Relaxed structures from a DFT study of these cases:
- dimethylbis(methylcyclopentadienyl)hafnium adsorbed on a full inhibitor layer of butanethiol (bound by BuSH + OH* → C4H9S* + H2O; 3.3 per nm²) on amorphous HfO2 with 6.7 OH per nm²
- the reaction [C4H9S]* + Hf(MeCp)2Me2 → Me* + [C4H9S]Hf(MeCp)2Me (Hf(MeCp)2Me2 = dimethylbis(methylcyclopentadienyl)hafnium) at a full inhibitor layer of butanethiol (bound by BuSH + OH* → C4H9S* + H2O; 3.3 per nm²) on amorphous HfO2 with 6.7 OH per nm²
- the reaction O-H* + Hf(MeCp)2Me2 → O-Hf(MeCp)2Me* + CH4 (Hf(MeCp)2Me2 = dimethylbis(methylcyclopentadienyl)hafnium) at a full inhibitor layer of butanethiol (bound by BuSH + OH* → C4H9S* + H2O; 3.3 per nm²) on amorphous HfO2 with 6.7 OH per nm²
- the reaction O-H* + Hf(MeCp)2Me2 → O-Hf(MeCp)Me2* + MeCpH (Hf(MeCp)2Me2 = dimethylbis(methylcyclopentadienyl)hafnium) at a full inhibitor layer of butanethiol (bound by BuSH + OH* → C4H9S* + H2O; 3.3 per nm²) on amorphous HfO2 with 6.7 OH per nm²
- dimethylbis(methylcyclopentadienyl)hafnium adsorbed on a full inhibitor layer of butanethiol (bound by BuSH + OH* → C4H9S* + H2O; 3.3 per nm²), less one molecule per cell, on amorphous HfO2 with 6.7 OH per nm²
- the reaction O-H* + Hf(MeCp)2Me2 → O-Hf(MeCp)2Me* + CH4 (Hf(MeCp)2Me2 = dimethylbis(methylcyclopentadienyl)hafnium) at a full inhibitor layer of butanethiol (bound by BuSH + OH* → C4H9S* + H2O; 3.3 per nm²), less one molecule per cell, on amorphous HfO2 with 6.7 OH per nm²
- the reaction [C4H9S]* + Hf(MeCp)2Me2 → Me* + [C4H9S]Hf(MeCp)2Me (Hf(MeCp)2Me2 = dimethylbis(methylcyclopentadienyl)hafnium) at a full inhibitor layer of butanethiol (bound by BuSH + OH* → C4H9S* + H2O; 3.3 per nm²), less one molecule per cell, on amorphous HfO2 with 6.7 OH per nm²
- the reaction O-H* + Hf(MeCp)2Me2 → O-Hf(MeCp)Me2* + MeCpH (Hf(MeCp)2Me2 = dimethylbis(methylcyclopentadienyl)hafnium) at a full inhibitor layer of butanethiol (bound by BuSH + OH* → C4H9S* + H2O; 3.3 per nm²), less one molecule per cell, on amorphous HfO2 with 6.7 OH per nm²

They can include metastable forms and reference structures, such as a clean host or a free molecule. Learned potentials proposed many of the starting structures, and made any amorphous part.

A slab (C26H58Hf29O60S3), relaxed in r2SCAN+rVV10 with the first 49 atoms held:
176
Lattice="11.0452 0 0 -0.3012 10.8186 0 0 0 32.5" pbc="T T F"
H 3.936 6.808 6
O 4.147 7.473 6.655
H 0.503 1.544 7.021
H 2.618 3.776 7.005
O 1.034 0.885 7.479
O 1.971 3.436 7.627
H 6.892 8.544 7.691
O 1.544 9.102 7.869
O 9.528 8.735 8.066
Hf 3.057 7.979 8.209
H 4.377 10.627 8.22
O 2.018 6.307 8.3
O 4.565 9.685 8.312
O 6.901 8.257 8.61
Hf -0.088 9.996 8.559
O 10.165 4.413 8.75
Hf 2.333 1.742 8.914
O 4.261 1.958 8.916
Hf 1.026 4.792 8.981
H 6.879 6.044 8.958
O 9.872 0.572 9.287
O 6.962 5.309 9.578
O 7.571 2.533 9.751
Hf 8.725 8.243 9.782
O 1.72 0.124 9.932
Hf 5.617 9.168 10.042
O 1.548 3.061 10.13
Hf 8.717 4.309 10.109
O 3.958 7.954 10.117
Hf 5.618 2.347 10.356
O 9.403 6.454 10.389
O 10.53 9.066 10.431
O 5.564 0.263 10.567
Hf 8.797 1.012 10.78
O 7.66 9.826 10.836
O 0.983 5.385 10.872
O 5.046 4.194 10.951
O 6.887 7.56 10.973
O 9.74 2.813 11.216
Hf 6.206 5.764 11.69
O 1.466 8.172 11.661
Hf 0.733 10.249 11.7
Hf -0.152 6.857 11.828
Hf 0.517 3.438 11.92
O 7.726 4.499 11.956
O 4.279 2.079 12.061
O 6.846 1.814 12.203
Hf 3.387 7.977 12.179
O 5.192 9.052 12.168
O 9.968 0.187 12.262
O 1.005 1.5 12.36
O 4.177 6.151 12.361
O 10.282 5.031 12.612
O 2.802 10.186 12.592
Hf 5.131 0.316 12.683
Hf 7.377 8.717 12.732
Hf 4.025 3.962 12.803
O 9.398 8.115 12.797
O 2.04 4.125 13.184
O 6.815 6.875 13.391
O 6.66 10.448 13.535
Hf 7.381 3.182 13.599
O 5.776 4.391 13.616
O 0.429 9.896 13.712
O 0.398 6.846 13.91
Hf 10.778 1.072 13.994
O 8.842 1.794 14.282
O -0.026 3.142 14.267
O 3.038 8.067 14.267
O 3.799 2.766 14.534
O 4.421 0.147 14.648
Hf 10.28 5.126 14.594
Hf 10.134 8.608 14.741
Hf 2.227 10.084 14.746
O 8.277 4.745 14.814
O 7.898 8.708 14.91
O 6.463 1.914 15.037
O 1.577 1.164 15.062
Hf 1.936 3.314 15.141
H 4.863 7.484 15.14
Hf 7.883 0.248 15.15
Hf 7.493 6.666 15.263
O 3.299 5.208 15.395
Hf 1.889 6.825 15.415
O 9.581 10.533 15.352
O 9.516 6.832 15.605
O 5.451 7.058 15.79
O 0.915 8.596 15.828
O 0.823 5.025 15.859
Hf 4.636 1.704 15.994
O 5.397 3.57 16.848
H 6.359 3.565 16.796
O 2.887 2.704 16.94
Hf 4.52 5.489 16.898
O 3.021 7.09 17.171
H 8.57 4.277 17.267
S 3.079 10.446 17.251
H 1.168 0.533 17.444
S 6.77 0.456 17.411
H 3.134 8.01 17.47
H 3.036 3.325 17.684
S 7.028 6.071 17.733
H 5.498 9.142 17.9
H 7.262 9.088 18.022
C 1.867 0.112 18.169
C 8.257 4.788 18.184
H 9.85 6.228 18.236
H 0.691 8.974 18.225
H -0.099 4.012 18.316
C 6.373 9.666 18.287
O 3.598 4.808 18.542
H 7.767 4.067 18.838
H 2.156 0.916 18.85
H 2.881 5.31 18.939
C 9.437 5.441 18.879
C 0.936 9.776 18.928
H 10.009 10.637 18.939
C 10.536 4.449 19.234
H 4.668 7.54 19.341
H 1.011 5.974 19.45
H 5.795 2.324 19.646
H 1.655 9.365 19.647
C 10.72 10.223 19.665
H 10.113 3.624 19.818
H 9.077 5.928 19.792
H 9.735 8.295 19.759
C 6.296 9.87 19.791
C 0.601 5.131 20.021
H 5.456 10.535 20.021
H 7.202 10.389 20.114
H 0.226 0.226 20.348
H 1.405 4.436 20.266
H 5.269 4.87 20.259
H 6.949 7.875 20.291
H 3.352 2.837 20.376
C 6.328 2.923 20.369
C 4.796 7.885 20.37
C 10.068 9.084 20.437
H 3.973 8.569 20.593
C 6.145 8.564 20.572
C 6.062 4.279 20.689
H 3.626 0.165 20.78
H 0.222 5.539 20.962
H 4.693 7.011 21.018
H 9.2 9.423 21.007
H 7.908 1.537 21.111
C 7.454 2.515 21.127
H 10.773 8.635 21.142
C 3.313 2.823 21.457
C 7.013 4.689 21.649
H 6.28 8.785 21.636
C 3.252 0.255 21.802
H 1.919 10.709 21.805
C 7.883 3.603 21.923
H 3.289 4.998 21.964
H 7.065 5.661 22.119
C 3.307 1.67 22.274
H 9.995 3.587 22.278
C 3.29 3.969 22.294
H 3.537 10.412 22.442
H 6.163 0.148 22.489
Hf 5.499 2.922 22.673
C 9.059 3.612 22.844
C 6.22 0.887 23.296
H 9.061 2.745 23.508
H 9.068 4.51 23.461
H 7.272 0.935 23.599
C 3.288 2.113 23.622
C 3.257 3.524 23.635
H 5.653 0.484 24.142
H 3.304 1.471 24.49
H 3.247 4.15 24.512
C 6.061 4.004 24.552
H 5.769 5.06 24.573
H 7.139 3.967 24.732
H 5.571 3.526 25.409

A slab (C26H58Hf29O60S3), relaxed in r2SCAN+rVV10 with the first 49 atoms held:
176
Lattice="11.0452 0 0 -0.3012 10.8186 0 0 0 32.5" pbc="T T F"
H 3.936 6.808 6
O 4.147 7.473 6.655
H 0.503 1.544 7.021
H 2.618 3.776 7.005
O 1.034 0.885 7.479
O 1.971 3.436 7.627
H 6.892 8.544 7.691
O 1.544 9.102 7.869
O 9.528 8.735 8.066
Hf 3.057 7.979 8.209
H 4.377 10.627 8.22
O 2.018 6.307 8.3
O 4.565 9.685 8.312
O 6.901 8.257 8.61
Hf -0.088 9.996 8.559
O 10.165 4.413 8.75
Hf 2.333 1.742 8.914
O 4.261 1.958 8.916
Hf 1.026 4.792 8.981
H 6.879 6.044 8.958
O 9.872 0.572 9.287
O 6.962 5.309 9.578
O 7.571 2.533 9.751
Hf 8.725 8.243 9.782
O 1.72 0.124 9.932
Hf 5.617 9.168 10.042
O 1.548 3.061 10.13
Hf 8.717 4.309 10.109
O 3.958 7.954 10.117
Hf 5.618 2.347 10.356
O 9.403 6.454 10.389
O 10.53 9.066 10.431
O 5.564 0.263 10.567
Hf 8.797 1.012 10.78
O 7.66 9.826 10.836
O 0.983 5.385 10.872
O 5.046 4.194 10.951
O 6.887 7.56 10.973
O 9.74 2.813 11.216
Hf 6.206 5.764 11.69
O 1.466 8.172 11.661
Hf 0.733 10.249 11.7
Hf -0.152 6.857 11.828
Hf 0.517 3.438 11.92
O 7.726 4.499 11.956
O 4.279 2.079 12.061
O 6.846 1.814 12.203
Hf 3.387 7.977 12.179
O 5.192 9.052 12.168
O 9.984 0.192 12.254
O 1.017 1.507 12.365
O 4.178 6.149 12.36
O 10.281 5.031 12.611
O 2.807 10.186 12.589
Hf 5.129 0.312 12.678
Hf 7.378 8.712 12.735
Hf 4.022 3.96 12.797
O 9.398 8.122 12.794
O 2.04 4.146 13.199
O 6.83 6.866 13.399
O 6.66 10.448 13.529
Hf 7.38 3.183 13.593
O 5.771 4.386 13.604
O 0.438 9.902 13.714
O 0.385 6.852 13.911
Hf 10.793 1.077 13.995
O 8.847 1.794 14.262
O -0.022 3.149 14.267
O 3.035 8.068 14.255
O 4.419 0.185 14.636
O 3.79 2.792 14.552
Hf 10.265 5.131 14.596
Hf 10.137 8.602 14.74
Hf 2.235 10.099 14.745
O 8.259 4.753 14.807
O 7.89 8.7 14.913
Hf 7.898 0.243 15.133
O 1.586 1.173 15.076
O 6.471 1.933 15.054
H 4.869 7.418 15.122
Hf 1.931 3.348 15.158
Hf 7.482 6.653 15.277
O 9.583 10.526 15.334
Hf 1.894 6.829 15.406
O 3.25 5.195 15.498
O 9.504 6.832 15.614
O 5.455 7.012 15.785
O 0.91 8.602 15.832
O 0.788 5.037 15.872
Hf 4.645 1.734 15.995
H 9.726 2.08 16.727
H 6.327 3.623 16.764
O 5.368 3.612 16.868
O 2.869 2.716 16.986
H 8.259 3.789 17.033
Hf 4.47 5.547 17.031
O 3.035 7.175 17.11
S 3.139 10.426 17.23
S 6.768 0.474 17.358
H 3.168 8.09 17.418
H 1.376 0.732 17.579
C 10.141 2.072 17.74
H 0.09 2.526 17.692
H 9.559 4.747 17.7
H 3.029 3.268 17.766
H 6.437 8.928 17.831
S 6.908 6.218 17.853
H 10.26 1.029 18.028
C 8.72 4.097 17.978
H 0.984 9.843 18.016
H 0.334 7.255 18.058
C 1.577 10.755 18.122
H 0.986 4.56 18.224
C 6.559 9.824 18.439
H 8.685 9.539 18.519
C 9.225 2.846 18.675
C 7.718 4.879 18.799
O 3.748 5.068 18.79
H 9.81 6.938 18.782
H 8.363 2.225 18.935
C -0.179 7.117 19.011
H 5.698 9.883 19.103
H 6.917 4.224 19.151
C 7.875 9.802 19.211
C 0.871 4.77 19.277
H 2.125 8.104 19.264
C 2.075 0.287 19.588
H 9.742 3.104 19.605
H -0.118 8.055 19.563
H 8.098 10.811 19.575
H 2.547 1.272 19.667
H 4.864 2.405 19.684
H 8.191 5.335 19.673
H 4.933 0.639 19.75
C 0.388 5.986 19.798
H 3.742 8.297 19.947
H 0.092 1.043 20.024
H 7.59 7.84 20.047
H 2.47 10.395 20.039
C 2.75 7.863 20.123
H -0.053 10.125 20.135
C 5.289 1.553 20.217
H 6.376 1.597 20.154
H 1.565 2.897 20.276
C 0.76 0.248 20.366
C 1.195 3.908 20.358
C 7.866 8.839 20.398
Hf 2.909 5.654 20.476
H 5.879 6.61 20.737
H 8.887 8.755 20.785
H 5.533 3.971 21.003
H 2.322 8.383 20.988
C 0.433 5.884 21.215
H 5.901 9.347 21.199
H 4.979 1.573 21.259
C 5.193 6.126 21.417
C 4.997 4.734 21.543
C 6.941 9.28 21.526
C 0.897 4.598 21.558
C 0.949 0.36 21.873
H 0.149 6.666 21.906
H 7.231 10.266 21.9
H 1.371 1.328 22.151
H 3.218 2.489 22.247
H 1.327 10.405 22.241
C 4.291 6.771 22.293
H -0.001 0.255 22.401
H 4.186 7.836 22.423
H 6.974 8.578 22.362
C 3.968 4.503 22.489
H 1.02 4.215 22.558
C 3.536 5.777 22.946
C 3.531 3.18 23.031
H 4.351 2.702 23.574
H 2.702 3.295 23.73
H 2.754 5.946 23.673

A slab (C25H54Hf29O60S3), relaxed in r2SCAN+rVV10 with the first 49 atoms held:
171
Lattice="11.0452 0 0 -0.3012 10.8186 0 0 0 32.5" pbc="T T F"
H 3.936 6.808 6
O 4.147 7.473 6.655
H 0.503 1.544 7.021
H 2.618 3.776 7.005
O 1.034 0.885 7.479
O 1.971 3.436 7.627
H 6.892 8.544 7.691
O 1.544 9.102 7.869
O 9.528 8.735 8.066
Hf 3.057 7.979 8.209
H 4.377 10.627 8.22
O 2.018 6.307 8.3
O 4.565 9.685 8.312
O 6.901 8.257 8.61
Hf -0.088 9.996 8.559
O 10.165 4.413 8.75
Hf 2.333 1.742 8.914
O 4.261 1.958 8.916
Hf 1.026 4.792 8.981
H 6.879 6.044 8.958
O 9.872 0.572 9.287
O 6.962 5.309 9.578
O 7.571 2.533 9.751
Hf 8.725 8.243 9.782
O 1.72 0.124 9.932
Hf 5.617 9.168 10.042
O 1.548 3.061 10.13
Hf 8.717 4.309 10.109
O 3.958 7.954 10.117
Hf 5.618 2.347 10.356
O 9.403 6.454 10.389
O 10.53 9.066 10.431
O 5.564 0.263 10.567
Hf 8.797 1.012 10.78
O 7.66 9.826 10.836
O 0.983 5.385 10.872
O 5.046 4.194 10.951
O 6.887 7.56 10.973
O 9.74 2.813 11.216
Hf 6.206 5.764 11.69
O 1.466 8.172 11.661
Hf 0.733 10.249 11.7
Hf -0.152 6.857 11.828
Hf 0.517 3.438 11.92
O 7.726 4.499 11.956
O 4.279 2.079 12.061
O 6.846 1.814 12.203
Hf 3.387 7.977 12.179
O 5.192 9.052 12.168
O 9.979 0.191 12.256
O 1.013 1.505 12.366
O 4.18 6.151 12.364
O 10.281 5.031 12.612
O 2.806 10.187 12.591
Hf 5.132 0.316 12.68
Hf 7.38 8.714 12.734
Hf 4.022 3.961 12.8
O 9.4 8.123 12.794
O 2.036 4.139 13.194
O 6.833 6.868 13.394
O 6.663 10.449 13.536
Hf 7.384 3.182 13.59
O 5.774 4.382 13.605
O 0.434 9.902 13.715
O 0.388 6.849 13.91
Hf 10.787 1.074 13.997
O 8.842 1.787 14.273
O -0.027 3.146 14.268
O 3.032 8.069 14.257
O 3.789 2.785 14.541
O 4.419 0.182 14.638
Hf 10.267 5.129 14.597
Hf 10.136 8.603 14.742
Hf 2.236 10.098 14.742
O 8.259 4.753 14.805
O 7.891 8.703 14.913
O 1.584 1.172 15.077
O 6.474 1.925 15.051
H 4.867 7.419 15.083
Hf 7.887 0.24 15.15
Hf 1.931 3.339 15.151
Hf 7.485 6.661 15.273
O 9.577 10.525 15.341
Hf 1.89 6.829 15.407
O 3.258 5.201 15.453
O 9.508 6.832 15.613
O 5.451 7.024 15.755
O 0.907 8.598 15.833
O 0.796 5.033 15.872
Hf 4.64 1.732 15.997
H 6.348 3.624 16.608
H 9.741 2.076 16.734
O 5.404 3.625 16.804
O 2.889 2.722 16.977
H 8.303 3.834 17.004
Hf 4.483 5.534 16.977
O 3.03 7.15 17.128
S 3.122 10.415 17.23
S 6.719 0.519 17.385
H 3.173 8.07 17.419
H 1.451 0.845 17.663
H 0.095 2.532 17.705
H 3.068 3.312 17.731
H 9.612 4.775 17.692
C 10.144 2.083 17.752
S 6.911 6.254 17.83
H 0.882 9.925 17.823
C 8.757 4.138 17.954
H 10.256 1.045 18.06
H 6.04 9.057 18.096
C 1.546 10.749 18.094
H 0.964 4.586 18.246
H 0.659 7.378 18.312
H 8.443 9.421 18.492
C 6.373 9.968 18.595
C 9.224 2.878 18.664
O 3.738 4.921 18.683
C 7.755 4.927 18.765
H 8.344 2.275 18.909
H 10.105 7.142 19.008
H 6.967 4.266 19.128
C 0.128 7.203 19.249
C 0.908 4.736 19.315
C 7.736 9.779 19.25
H 5.606 10.248 19.318
C 1.989 0.028 19.603
H 9.726 3.128 19.603
H 8.233 5.393 19.632
H 2.571 7.932 19.554
H 8.112 10.75 19.591
H 10.711 10.152 19.829
H 2.582 0.914 19.859
C 0.583 5.959 19.933
H 0.276 8.075 19.888
H 2.253 9.987 19.973
H 0.143 1.038 20.139
H 7.322 7.842 20.085
H 1.441 2.737 20.158
H 4.228 7.863 20.158
C 0.627 0.071 20.301
C 1.182 3.774 20.322
C 3.194 7.564 20.37
C 7.712 8.805 20.429
H 5.491 3.327 20.475
Hf 3.066 5.325 20.483
H 6.106 5.946 20.652
H 8.745 8.624 20.745
C 5.102 4.031 21.197
C 5.434 5.401 21.296
C 0.668 5.755 21.337
H 2.887 8.091 21.281
H 5.841 9.399 21.382
H 3.617 1.713 21.632
C 1 4.407 21.577
C 6.902 9.299 21.622
C 0.414 10.601 21.793
H 0.84 9.61 21.974
H 7.261 10.275 21.961
H 0.49 6.513 22.088
C 4.123 3.73 22.173
H 1.356 0.508 22.299
C 4.666 5.957 22.344
H 10.475 10.638 22.267
C 3.612 2.367 22.504
H 1.108 3.947 22.546
H 6.981 8.605 22.461
H 4.68 6.989 22.656
H 2.598 2.395 22.903
C 3.858 4.934 22.881
H 4.245 1.9 23.265
H 3.16 5.038 23.699

A slab (C12H38Hf28O60S3), relaxed in r2SCAN+rVV10 with the first 49 atoms held:
141
Lattice="11.0452 0 0 -0.3012 10.8186 0 0 0 30" pbc="T T F"
H 3.936 6.808 6
O 4.147 7.473 6.655
H 0.503 1.544 7.021
H 2.618 3.776 7.005
O 1.034 0.885 7.479
O 1.971 3.436 7.627
H 6.892 8.544 7.691
O 1.544 9.102 7.87
O 9.528 8.735 8.066
Hf 3.057 7.979 8.209
H 4.377 10.627 8.22
O 2.018 6.307 8.3
O 4.565 9.685 8.312
O 6.901 8.257 8.61
Hf -0.088 9.996 8.559
O 10.165 4.413 8.75
Hf 2.333 1.742 8.914
O 4.261 1.958 8.916
Hf 1.026 4.792 8.981
H 6.879 6.044 8.958
O 9.872 0.572 9.287
O 6.962 5.309 9.578
O 7.571 2.533 9.751
Hf 8.725 8.243 9.782
O 1.72 0.124 9.932
Hf 5.617 9.168 10.042
O 1.548 3.061 10.13
Hf 8.717 4.309 10.109
O 3.958 7.954 10.117
Hf 5.618 2.347 10.356
O 9.403 6.454 10.389
O 10.53 9.066 10.431
O 5.564 0.263 10.567
Hf 8.797 1.012 10.78
O 7.66 9.826 10.836
O 0.983 5.385 10.872
O 5.046 4.194 10.951
O 6.887 7.56 10.973
O 9.74 2.813 11.216
Hf 6.206 5.764 11.69
O 1.466 8.172 11.661
Hf 0.733 10.249 11.7
Hf -0.152 6.857 11.828
Hf 0.517 3.438 11.92
O 7.726 4.499 11.956
O 4.279 2.079 12.061
O 6.846 1.814 12.203
Hf 3.387 7.977 12.179
O 5.192 9.052 12.168
O 9.967 0.19 12.261
O 1.005 1.499 12.359
O 4.179 6.151 12.357
O 10.278 5.032 12.611
O 2.8 10.185 12.586
Hf 5.14 0.319 12.678
Hf 7.381 8.713 12.735
Hf 4.022 3.963 12.804
O 9.397 8.119 12.799
O 2.038 4.126 13.182
O 6.827 6.867 13.4
O 6.667 10.448 13.535
Hf 7.382 3.183 13.6
O 5.776 4.387 13.615
O 0.422 9.895 13.71
O 0.397 6.847 13.908
Hf 10.777 1.072 13.994
O 8.839 1.792 14.284
O -0.027 3.142 14.26
O 3.037 8.068 14.261
O 3.789 2.768 14.531
O 4.423 0.159 14.632
Hf 10.277 5.126 14.593
Hf 10.135 8.61 14.747
Hf 2.228 10.087 14.727
O 8.274 4.738 14.836
O 7.895 8.706 14.92
O 6.463 1.918 15.04
O 1.575 1.161 15.059
Hf 1.931 3.313 15.145
Hf 7.881 0.247 15.154
H 4.883 7.511 15.161
Hf 7.495 6.662 15.276
O 3.296 5.208 15.392
Hf 1.89 6.827 15.409
O 9.578 10.535 15.354
O 9.516 6.831 15.603
O 5.464 7.071 15.809
O 0.912 8.596 15.83
O 0.823 5.032 15.853
Hf 4.627 1.707 15.991
H 6.328 3.564 16.737
O 5.368 3.584 16.821
O 2.87 2.678 16.946
Hf 4.508 5.503 16.906
H 10.449 3.005 16.981
O 3.036 7.108 17.16
S 3.133 10.384 17.18
S 6.743 0.508 17.405
H 8.044 3.901 17.377
H 3.208 8.045 17.375
H 1.108 0.019 17.491
H 3.021 3.302 17.688
H 9.909 5.464 17.775
S 7.012 6.04 17.778
H 9.323 2.077 17.974
C 10.275 2.615 17.991
H 5.427 9.283 18.125
H 0.015 1.888 18.2
C 8.014 4.576 18.237
H 7.192 9.185 18.172
H 9.768 10.17 18.172
C 1.632 10.668 18.183
H 9.944 8.427 18.398
C 6.335 9.808 18.426
O 3.567 4.817 18.531
H 1.351 8.569 18.509
C 9.436 4.956 18.621
H 2.095 0.768 18.75
C 9.864 9.383 18.925
C 10.277 3.741 19.021
H 2.9 5.349 18.969
H 7.496 4.065 19.052
C 1.357 9.487 19.102
H 0.26 4.08 19.188
H 9.408 5.679 19.442
H 8.943 9.366 19.507
H 5.305 1.019 19.795
H 2.176 9.399 19.823
C 0.023 9.599 19.835
C 6.309 10.133 19.911
H 9.92 3.349 19.981
H 4.18 10.32 20.073
H 7.206 10.704 20.176
H -0.051 10.577 20.327
C 5.369 0.078 20.352
H 6.368 9.184 20.459
H 0.002 8.853 20.635
C 5.359 0.362 21.847
H 4.459 0.903 22.144
H 6.221 0.967 22.137
H 5.097 10.254 22.425

A slab (C26H58Hf29O60S3), relaxed in r2SCAN+rVV10 with the first 49 atoms held:
176
Lattice="11.0452 0 0 -0.3012 10.8186 0 0 0 32.5" pbc="T T F"
H 3.936 6.808 6
O 4.147 7.473 6.655
H 0.503 1.544 7.021
H 2.618 3.776 7.005
O 1.034 0.885 7.479
O 1.971 3.436 7.627
H 6.892 8.544 7.691
O 1.544 9.102 7.869
O 9.528 8.735 8.066
Hf 3.057 7.979 8.209
H 4.377 10.627 8.22
O 2.018 6.307 8.3
O 4.565 9.685 8.312
O 6.901 8.257 8.61
Hf -0.088 9.996 8.559
O 10.165 4.413 8.75
Hf 2.333 1.742 8.914
O 4.261 1.958 8.916
Hf 1.026 4.792 8.981
H 6.879 6.044 8.958
O 9.872 0.572 9.287
O 6.962 5.309 9.578
O 7.571 2.533 9.751
Hf 8.725 8.243 9.782
O 1.72 0.124 9.932
Hf 5.617 9.168 10.042
O 1.548 3.061 10.13
Hf 8.717 4.309 10.109
O 3.958 7.954 10.117
Hf 5.618 2.347 10.356
O 9.403 6.454 10.389
O 10.53 9.066 10.431
O 5.564 0.263 10.567
Hf 8.797 1.012 10.78
O 7.66 9.826 10.836
O 0.983 5.385 10.872
O 5.046 4.194 10.951
O 6.887 7.56 10.973
O 9.74 2.813 11.216
Hf 6.206 5.764 11.69
O 1.466 8.172 11.661
Hf 0.733 10.249 11.7
Hf -0.152 6.857 11.828
Hf 0.517 3.438 11.92
O 7.726 4.499 11.956
O 4.279 2.079 12.061
O 6.846 1.814 12.203
Hf 3.387 7.977 12.179
O 5.192 9.052 12.168
O 9.97 0.19 12.261
O 1.008 1.501 12.359
O 4.182 6.152 12.36
O 10.278 5.033 12.613
O 2.802 10.186 12.589
Hf 5.138 0.318 12.679
Hf 7.379 8.714 12.737
Hf 4.023 3.961 12.802
O 9.396 8.121 12.796
O 2.038 4.132 13.184
O 6.833 6.865 13.4
O 6.665 10.448 13.54
Hf 7.385 3.184 13.592
O 5.776 4.386 13.612
O 0.428 9.898 13.711
O 0.389 6.853 13.907
Hf 10.781 1.073 13.994
O 8.842 1.795 14.28
O -0.026 3.143 14.256
O 3.032 8.07 14.26
O 3.783 2.765 14.525
O 4.426 0.159 14.636
Hf 10.273 5.127 14.597
Hf 10.133 8.608 14.741
Hf 2.234 10.086 14.733
O 8.269 4.737 14.839
O 7.895 8.705 14.92
O 6.466 1.922 15.037
O 1.579 1.164 15.062
Hf 1.929 3.319 15.142
Hf 7.885 0.255 15.157
H 4.886 7.505 15.154
Hf 7.493 6.664 15.278
O 3.284 5.209 15.407
Hf 1.882 6.832 15.413
O 9.579 10.535 15.353
O 9.513 6.832 15.606
O 0.818 5.037 15.848
O 5.468 7.073 15.805
O 0.908 8.603 15.828
Hf 4.629 1.712 15.987
H 6.313 3.596 16.545
O 5.373 3.607 16.757
O 2.886 2.687 16.945
H 9.654 2.673 16.906
Hf 4.49 5.521 16.919
O 3.036 7.132 17.14
H 7.997 3.916 17.215
S 3.124 10.408 17.221
H 1.142 0.258 17.329
S 6.784 0.521 17.425
H 3.191 8.059 17.404
H 0.247 3.032 17.483
C 10.345 2.553 17.748
H 3.052 3.307 17.682
S 7.017 6.027 17.792
H 10.527 1.485 17.858
H 5.576 9.217 18.094
H 7.347 9.196 18.057
C 1.552 10.766 18.095
C 7.876 4.453 18.159
H 9.911 5.175 18.208
H 10.052 9.823 18.178
H 1.188 8.657 18.282
C 6.475 9.769 18.379
O 3.617 4.82 18.561
H 2.027 0.81 18.743
H 7.203 3.869 18.787
C 9.232 4.577 18.828
C 1.021 9.566 18.865
C 9.796 3.167 19.029
C 10.568 9.677 19.135
H 10.18 7.554 19.208
H 8.994 2.532 19.424
H 10.36 10.572 19.733
H 10.579 3.187 19.792
H 9.135 5.092 19.787
C 10.022 8.438 19.831
H 1.567 9.447 19.808
H 3.298 7.842 19.917
C 6.512 10.004 19.879
H 5.447 0.839 20.021
H 0.756 5.751 20.047
H 8.952 8.516 20.027
H 5.019 7.48 20.064
H 4.386 10.08 20.115
H 7.395 10.602 20.135
H 5.835 3.195 20.197
Hf 3.439 5.18 20.447
H 6.648 9.026 20.358
C 5.257 10.654 20.445
C 4.04 7.305 20.524
H 6.93 5.886 20.638
H 10.529 8.262 20.784
C 1.278 5.306 20.904
H 9.506 1.102 21.041
C 5.247 3.572 21.022
H 3.529 2.151 21.069
H 0.755 4.385 21.176
H 1.288 0.65 21.349
C 4.026 3.019 21.481
H 4.056 7.767 21.515
C 6.747 5.597 21.676
H 1.151 5.998 21.75
C 5.546 4.718 21.805
H 7.644 5.083 22.031
C 5.292 10.72 21.964
C 9.513 1.231 22.129
H 6.435 0.501 22.318
H 6.624 6.511 22.259
H 4.684 0.345 22.373
C 1.028 0.688 22.413
H 7.617 2.494 22.368
H 5.397 9.719 22.39
H 9.149 0.278 22.537
C 10.886 1.552 22.648
C 8.674 2.388 22.573
C 3.569 3.811 22.562
H 0.541 10.472 22.718
C 4.503 4.853 22.754
H 1.899 1.052 22.959
H 2.656 3.661 23.114
C 10.814 2.723 23.317
C 9.453 3.24 23.267
H 4.429 5.648 23.483
H 9.134 4.165 23.73
H 0.589 3.211 23.828
